Relaxed structures from a DFT study of perovskite SrTiO3 with 4 Ba for Sr in 8 formula units; one quasi-random cell, (001) film at -3% biaxial strain

They can include metastable forms, forms that only their symmetry keeps from distorting, and reference structures, such as a clean host or a free molecule. Many lattices were held, and may come from another functional. Learned potentials proposed many of the starting structures, and made any amorphous part.

A crystal, started in the perovskite structure (BaSrTi2O6), relaxed in PBEsol while clamped as a (001) film:
{"group": "P4_2mc", "cell": {"a": 7.646, "c": 8.319}, "sites": [["Ba", "2b", 0.5, 0.5, 0.4931], ["Ba", "2c", 0, 0.5, 0.9959], ["O", "4d", 0, 0.2436, 0.7705], ["O", "4d", 0, 0.2509, 0.2589], ["O", "4e", 0.2468, 0.5, 0.7627], ["O", "4e", 0.2489, 0.5, 0.2558], ["O", "8f", 0.2362, 0.2529, 0.5154], ["Sr", "2a", 0, 0, 0.4828], ["Sr", "2c", 0, 0.5, 0.4759], ["Ti", "8f", 0.2459, 0.2497, 0.7337]]}

A crystal, started in the perovskite structure (BaSrTi2O6), relaxed in r2SCAN+rVV10 while clamped as a (001) film:
{"group": "P4_2mc", "cell": {"a": 7.663, "c": 8.304}, "sites": [["Ba", "2b", 0.5, 0.5, 0.4942], ["Ba", "2c", 0, 0.5, 0.9965], ["O", "4d", 0, 0.2428, 0.7675], ["O", "4d", 0, 0.251, 0.259], ["O", "4e", 0.2457, 0.5, 0.7599], ["O", "4e", 0.2489, 0.5, 0.2561], ["O", "8f", 0.2369, 0.2516, 0.515], ["Sr", "2a", 0, 0, 0.486], ["Sr", "2c", 0, 0.5, 0.4809], ["Ti", "8f", 0.2462, 0.2491, 0.7344]]}
